Relaxed structures: P4/mmm NbRu(111) on C2/c ZrMo2O8(20-1)

3 cells of NbRu(111) on 1 of ZrMo2O8(20-1), with [2-1-1] along [1-12]; the film is strained by +1.6% and −2.4% in the plane and +0.6% along its normal. The learned potential PET-MAD placed the film on the substrate, for up to three pairs of terminations. DFT then relaxed up to 6 Å on each side of the interface, with the rest of the substrate held and the rest of the film rigid, and the same atoms of each slab alone.

The interface (14 Mo, 21 Nb, 56 O, 21 Ru and 7 Zr atoms), relaxed in r2SCAN+rVV10:
119
Lattice="7.6354 0 0 -3.5977 6.7347 0 0 0 46.08" pbc="T T F"
O 0.929 1.634 7.039
O 3.979 4.65 7.587
O 0.951 5.08 7.849
O 6.562 0.326 8.326
Mo 2.72 5.354 8.503
Mo 0.837 1.684 8.715
Zr -0.742 5.107 8.937
O -0.651 3.045 9.048
O 2.068 2.796 9.137
O -2.042 6.686 9.284
O 3.27 5.142 10.223
O 0.58 5.867 10.243
O -0.061 1.362 10.716
O 4.703 1.836 10.655
O -1.761 4.481 10.713
Mo 6.156 2.631 10.963
Zr -3.094 6.199 11.446
Mo 0.744 6.066 12.037
O 2.475 0.007 12.125
O 2.492 6.571 12.331
O -1.344 2.558 12.732
O 0.6 4.526 12.665
O 4.366 4.685 12.904
O 2.455 2.802 13.412
O 0.554 0.717 13.455
O 4.185 0.552 13.606
Mo 2.316 1.175 13.84
Zr 6.149 1.076 14.254
Mo 4.445 4.477 14.668
O 3.015 5.831 14.902
O 4.871 2.706 15.053
O -1.821 5.365 15.096
O 2.537 1.204 15.604
O -0.185 1.964 15.668
O 5.116 0.462 16.22
O 0.575 4.537 16.176
O 3.375 4.071 16.37
Mo 1.944 5.426 16.604
Zr 3.838 2.092 17.018
Mo 0.036 1.992 17.432
O 5.803 2.616 17.666
O 1.798 2.451 17.817
O -0.103 0.366 17.86
O 3.668 0.526 18.433
O 2.024 5.217 18.368
O -1.841 5.377 18.94
O 3.893 3.292 18.984
O -0.111 3.127 19.135
Mo -1.98 3.751 19.369
Zr 1.853 3.651 19.783
Mo 3.747 0.317 20.196
O 2.317 1.672 20.431
O 5.116 1.206 20.625
O 0.575 5.282 20.581
O -1.797 3.75 21.136
O 3.045 4.519 21.294
O -0.109 0.347 21.482
O 0.761 3.018 21.748
O -0.888 6.649 21.944
Mo 1.197 1.234 22.044
Zr -0.483 4.63 22.498
Mo 3.372 4.447 23.05
O -2.503 5.056 23.329
O 3.318 2.793 23.368
O 1.411 5.124 23.418
O 1.148 1.03 23.8
O -0.679 3.39 24.14
O 3.237 5.293 24.84
Zr -2.671 6.281 25.232
Mo 1.253 5.662 25.32
O 5.334 0.673 25.415
O -0.702 6.266 25.511
O 1.557 3.67 25.834
Mo -0.408 3.112 25.92
O 0.231 1.25 26.136
O -2.059 4.105 26.432
Nb 6.292 0.725 27.293
Nb 2.567 3.316 27.507
Nb -0.873 5.437 27.472
O 0.996 6.335 27.5
Nb 5.346 3.268 28.44
Ru 3.764 1.203 28.579
Ru 0.335 3.279 28.711
Ru 4.038 5.516 28.67
Nb 1.328 0.986 29.203
Nb 1.525 5.487 29.311
Ru 6.474 1.059 30.258
Ru 2.765 3.291 30.329
Ru -1.034 5.527 30.293
Nb 3.955 1.052 31.114
Nb 0.112 3.27 31.206
Nb 4.102 5.482 31.179
Ru 1.404 1.068 31.976
Ru 1.538 5.528 32.033
Ru 5.242 3.239 32.052
Nb 6.446 0.991 32.994
Nb 2.702 3.236 32.994
Nb -1.043 5.481 32.994
Ru 3.853 0.91 33.908
Ru 0.108 3.155 33.908
Ru 3.999 5.4 33.908
Nb 1.306 0.903 34.768
Nb 5.197 3.148 34.768
Nb 1.453 5.393 34.768
Ru 6.389 0.888 35.79
Ru 2.644 3.133 35.79
Ru -1.1 5.378 35.79
Nb 3.848 0.894 36.675
Nb 0.103 3.138 36.675
Nb 3.994 5.383 36.675
Ru 1.294 0.874 37.443
Ru 5.184 3.119 37.443
Ru 1.44 5.363 37.443
Nb 6.398 0.902 38.55
Nb 2.653 3.147 38.55
Nb -1.091 5.392 38.55
Ru 3.841 0.876 39.067
Ru 0.097 3.121 39.067
Ru 3.988 5.366 39.067

The strained slab of P4/mmm NbRu(111) alone (21 Nb and 21 Ru atoms), relaxed in r2SCAN+rVV10:
42
Lattice="7.6354 0 0 -3.5977 6.7347 0 0 0 25.6" pbc="T T F"
Nb 6.507 1.169 7.092
Nb 2.766 3.418 7.092
Nb -0.98 5.659 7.092
Ru 3.988 1.21 7.946
Ru 0.243 3.456 7.946
Ru 4.134 5.7 7.948
Nb 1.436 1.199 8.519
Nb 5.325 3.444 8.524
Nb 1.583 5.687 8.525
Ru 6.549 1.237 9.618
Ru 2.801 3.477 9.62
Ru -0.941 5.727 9.618
Nb 3.984 1.195 10.589
Nb 0.231 3.444 10.588
Nb 4.129 5.693 10.595
Ru 1.428 1.186 11.306
Ru 5.308 3.419 11.318
Ru 1.567 5.659 11.32
Nb 6.408 1.002 12.406
Nb 2.664 3.247 12.406
Nb -1.081 5.492 12.406
Ru 3.815 0.921 13.32
Ru 0.07 3.166 13.32
Ru 3.961 5.411 13.32
Nb 1.268 0.914 14.18
Nb 5.16 3.159 14.18
Nb 1.415 5.404 14.18
Ru 6.351 0.899 15.202
Ru 2.606 3.144 15.202
Ru -1.138 5.388 15.202
Nb 3.81 0.904 16.087
Nb 0.065 3.149 16.087
Nb 3.956 5.394 16.087
Ru 1.256 0.884 16.855
Ru 5.147 3.129 16.855
Ru 1.402 5.374 16.855
Nb 6.36 0.913 17.963
Nb 2.616 3.158 17.963
Nb -1.129 5.403 17.963
Ru 3.803 0.887 18.479
Ru 0.059 3.132 18.479
Ru 3.95 5.377 18.479

The interface (14 Mo, 21 Nb, 56 O, 21 Ru and 7 Zr atoms), relaxed in r2SCAN+rVV10:
119
Lattice="7.6354 0 0 -3.5977 6.7347 0 0 0 46.08" pbc="T T F"
O 0.929 1.634 7.065
O 3.979 4.65 7.614
O 0.951 5.08 7.876
O 6.562 0.326 8.352
Mo 2.72 5.354 8.53
Mo 0.837 1.684 8.742
Zr -0.742 5.107 8.963
O -0.651 3.045 9.075
O 2.068 2.796 9.163
O -2.042 6.686 9.31
O 3.27 5.142 10.25
O 0.58 5.867 10.269
O -0.061 1.362 10.742
O 4.703 1.836 10.681
O -1.761 4.481 10.74
Mo 6.156 2.631 10.989
Zr -3.094 6.199 11.472
Mo 0.744 6.066 12.064
O 2.475 0.007 12.151
O 2.492 6.571 12.357
O 0.6 4.526 12.692
O -1.344 2.558 12.758
O 4.366 4.685 12.93
O 2.455 2.802 13.438
O 0.554 0.717 13.482
O 4.185 0.552 13.632
Mo 2.316 1.175 13.867
Zr 6.149 1.076 14.28
Mo 4.445 4.477 14.694
O 3.015 5.831 14.928
O 4.871 2.706 15.079
O -1.821 5.365 15.122
O 2.537 1.204 15.63
O -0.185 1.964 15.694
O 5.116 0.462 16.246
O 0.575 4.537 16.203
O 3.375 4.071 16.397
Mo 1.944 5.426 16.631
Zr 3.838 2.092 17.045
Mo 0.036 1.992 17.458
O 5.803 2.616 17.693
O 1.798 2.451 17.843
O -0.103 0.366 17.887
O 2.024 5.217 18.395
O 3.668 0.526 18.459
O 3.893 3.292 19.01
O -1.841 5.377 18.967
O -0.111 3.127 19.161
Mo -1.98 3.751 19.395
Zr 1.853 3.651 19.809
Mo 3.747 0.317 20.223
O 2.317 1.672 20.457
O 0.575 5.282 20.608
O 5.116 1.206 20.651
O -1.757 3.798 21.16
O 3.148 4.341 21.326
O 7.477 0.257 21.732
O 0.734 3.005 21.77
O -0.935 6.641 21.919
Mo 1.189 1.233 22.057
Zr -0.468 4.657 22.618
Mo 3.364 4.675 23.064
O 1.494 5.376 23.11
O -2.46 5.017 23.439
O 1.339 1.22 23.82
O 5.091 1.532 23.791
O 3.085 3.221 23.839
O -0.356 3.41 24.288
Mo 5 0.029 24.511
O 3.26 6.05 24.598
O -0.403 6.133 24.654
Zr -2.413 6.442 25.18
Mo -0.222 3.545 26.091
O 0.273 1.482 26.226
O 1.492 4.425 26.257
O -2.011 4.464 26.259
O 5.04 0.304 26.367
Ru 6.244 1.457 27.567
Ru 2.574 3.265 27.557
Ru -1.191 5.789 27.628
Nb 1.349 5.72 27.899
Nb 4.985 3.551 28.019
Nb 1.214 1.271 28.059
Ru 3.767 1.227 29.223
Ru -0.079 3.5 29.237
Ru 3.826 5.807 29.21
Nb 6.278 1.258 30.048
Nb 2.503 3.553 29.959
Nb -1.233 5.749 30.082
Ru 1.203 1.304 30.923
Ru 5.024 3.48 30.88
Ru 1.294 5.731 30.887
Nb 3.749 1.332 31.861
Nb -0.005 3.566 31.911
Nb 3.886 5.804 31.899
Ru 6.337 1.402 32.756
Ru 2.592 3.647 32.756
Ru -1.152 5.892 32.756
Nb 1.295 1.483 33.67
Nb 5.186 3.728 33.67
Nb 1.441 5.973 33.67
Ru 3.867 1.526 34.672
Ru 0.122 3.771 34.672
Ru 4.013 6.016 34.672
Nb 6.411 1.522 35.495
Nb 2.667 3.767 35.495
Nb -1.078 6.012 35.495
Ru 1.334 1.538 36.443
Ru 5.226 3.783 36.443
Ru 1.481 6.028 36.443
Nb 3.875 1.537 37.492
Nb 0.131 3.782 37.492
Nb 4.022 6.027 37.492
Ru 6.425 1.54 38.124
Ru 2.68 3.784 38.124
Ru -1.064 6.029 38.124
Nb 1.325 1.526 38.948
Nb 5.216 3.771 38.948
Nb 1.471 6.016 38.948

The strained slab of P4/mmm NbRu(111) alone (21 Nb and 21 Ru atoms), relaxed in r2SCAN+rVV10:
42
Lattice="7.6354 0 0 -3.5977 6.7347 0 0 0 25.6" pbc="T T F"
Ru 6.155 1.016 7.183
Ru 2.411 3.261 7.183
Ru -1.334 5.505 7.181
Nb 1.103 1.08 7.679
Nb 4.994 3.325 7.679
Nb 1.249 5.57 7.679
Ru 3.613 1.021 8.698
Ru -0.131 3.264 8.698
Ru 3.759 5.509 8.698
Nb 6.187 1.068 9.543
Nb 2.442 3.313 9.544
Nb -1.302 5.558 9.542
Ru 1.084 1.046 10.401
Ru 4.976 3.293 10.402
Ru 1.23 5.537 10.401
Nb 3.704 1.172 11.425
Nb -0.04 3.417 11.424
Nb 3.851 5.662 11.424
Ru 6.318 1.285 12.291
Ru 2.573 3.53 12.291
Ru -1.171 5.775 12.291
Nb 1.276 1.365 13.204
Nb 5.167 3.61 13.204
Nb 1.422 5.855 13.204
Ru 3.848 1.408 14.207
Ru 0.103 3.653 14.207
Ru 3.994 5.898 14.207
Nb 6.392 1.405 15.029
Nb 2.648 3.65 15.029
Nb -1.096 5.894 15.029
Ru 1.315 1.421 15.977
Ru 5.207 3.666 15.977
Ru 1.462 5.911 15.977
Nb 3.856 1.419 17.027
Nb 0.112 3.664 17.027
Nb 4.003 5.909 17.027
Ru 6.406 1.422 17.659
Ru 2.661 3.667 17.659
Ru -1.083 5.912 17.659
Nb 1.306 1.408 18.483
Nb 5.197 3.653 18.483
Nb 1.452 5.898 18.483
